Relaxed surfaces of Sn2Nb (Fddd)

Miller indices refer to the conventional cell with roughly a = 5.7 Å, b = 9.9 Å, c = 19.1 Å. A slab's termination, or an adsorbate's site, needn't be the most stable one. Unless it was free, the lattice is the bulk crystal's, which may come from another functional.

A (011) slab (8 Nb and 16 Sn atoms), relaxed in r2SCAN:
24
Lattice="5.7014 0 0 0 10.7988 0 0 0 22.1057" pbc="T T F"
Sn 4.997 0.528 7.48
Sn 3.555 5.928 7.48
Nb 2.174 0.191 7.904
Nb 0.676 5.59 7.904
Sn 2.043 3.041 8.022
Sn 0.808 8.441 8.022
Sn 4.913 3.778 9.422
Sn 3.639 9.178 9.422
Nb 3.498 1.362 9.967
Nb 5.054 6.762 9.967
Sn 0.663 0.723 10.334
Sn 2.188 6.123 10.334
Sn 2.188 3.306 11.772
Sn 0.663 8.706 11.772
Nb 5.054 2.667 12.139
Nb 3.498 8.067 12.139
Sn 3.639 0.251 12.684
Sn 4.913 5.651 12.684
Sn 0.808 0.988 14.084
Sn 2.043 6.388 14.084
Nb 0.676 3.839 14.202
Nb 2.174 9.238 14.202
Sn 3.555 3.501 14.626
Sn 4.997 8.901 14.626

A (011) slab with H added as an adsorbate (1 H, 16 Nb and 32 Sn atoms), relaxed in r2SCAN with the first 24 atoms held:
49
Lattice="-11.4027 0 0 -5.7014 -10.7988 0 0 0 22.1057" pbc="T T F"
Sn -12.107 -10.271 6.23
Sn -6.405 -10.271 6.23
Sn -13.55 -4.871 6.23
Sn -7.848 -4.871 6.23
Nb -14.93 -10.608 6.654
Nb -9.228 -10.608 6.654
Nb -10.726 -5.208 6.654
Nb -5.025 -5.208 6.654
Sn -15.061 -7.758 6.772
Sn -9.36 -7.758 6.772
Sn -10.595 -2.358 6.772
Sn -4.894 -2.358 6.772
Sn -12.191 -7.021 8.172
Sn -6.49 -7.021 8.172
Sn -7.764 -1.621 8.172
Sn -2.062 -1.621 8.172
Nb -13.606 -9.436 8.717
Nb -7.904 -9.436 8.717
Nb -12.05 -4.037 8.717
Nb -6.349 -4.037 8.717
Sn -16.441 -10.075 9.084
Sn -10.74 -10.075 9.084
Sn -9.215 -4.676 9.084
Sn -3.513 -4.676 9.084
Sn -14.933 -7.454 10.478
Sn -9.224 -7.467 10.497
Sn -10.733 -2.097 10.517
Sn -5.035 -2.113 10.529
Nb -12.057 -8.141 10.906
Nb -6.353 -8.121 10.879
Nb -7.906 -2.718 10.887
Nb -2.198 -2.727 10.885
Sn -7.721 -10.567 11.413
Sn -13.495 -10.542 11.427
Sn -12.173 -5.139 11.44
Sn -6.513 -5.139 11.439
Sn -10.552 -9.814 12.724
Sn -16.297 -9.797 12.841
Sn -3.666 -4.396 12.838
Nb -5.05 -6.958 12.95
Sn -9.363 -4.404 12.856
Nb -3.517 -1.555 12.949
Nb -10.747 -6.987 13.021
Nb -9.225 -1.564 12.965
Sn -13.595 -7.258 13.307
Sn -7.865 -7.3 13.371
Sn -12.1 -1.904 13.376
Sn -6.404 -1.879 13.385
H -11.294 -7.975 14.439

A (011) slab with S added as an adsorbate (16 Nb, 1 S and 32 Sn atoms), relaxed in r2SCAN with the first 24 atoms held:
49
Lattice="-11.4027 0 0 -5.7014 -10.7988 0 0 0 22.1057" pbc="T T F"
Sn -12.107 -10.271 6.23
Sn -6.405 -10.271 6.23
Sn -13.55 -4.871 6.23
Sn -7.848 -4.871 6.23
Nb -14.93 -10.608 6.654
Nb -9.228 -10.608 6.654
Nb -10.726 -5.208 6.654
Nb -5.025 -5.208 6.654
Sn -15.061 -7.758 6.772
Sn -9.36 -7.758 6.772
Sn -10.595 -2.358 6.772
Sn -4.894 -2.358 6.772
Sn -12.191 -7.021 8.172
Sn -6.49 -7.021 8.172
Sn -7.764 -1.621 8.172
Sn -2.062 -1.621 8.172
Nb -13.606 -9.436 8.717
Nb -7.904 -9.436 8.717
Nb -12.05 -4.037 8.717
Nb -6.349 -4.037 8.717
Sn -16.441 -10.075 9.084
Sn -10.74 -10.075 9.084
Sn -9.215 -4.676 9.084
Sn -3.513 -4.676 9.084
Sn -9.287 -7.425 10.38
Sn -14.951 -7.511 10.503
Sn -10.74 -2.106 10.532
Sn -5.038 -2.106 10.527
Nb -12.082 -8.144 10.867
Nb -7.9 -2.747 10.9
Nb -2.205 -2.72 10.885
Nb -6.372 -8.124 10.966
Sn -13.447 -10.595 11.396
Sn -7.807 -10.537 11.433
Sn -6.459 -5.168 11.383
Sn -12.201 -5.149 11.418
Sn -16.224 -9.819 12.707
Sn -10.664 -9.84 12.806
Sn -9.344 -4.44 12.835
Nb -10.762 -6.977 12.941
Sn -3.612 -4.397 12.863
Nb -9.234 -1.581 12.958
Nb -3.533 -1.573 12.966
Nb -5.019 -6.909 13.16
Sn -7.984 -7.498 13.262
Sn -13.575 -7.317 13.347
Sn -12.116 -1.895 13.389
Sn -6.41 -1.947 13.393
S -6.266 -6.766 15.062
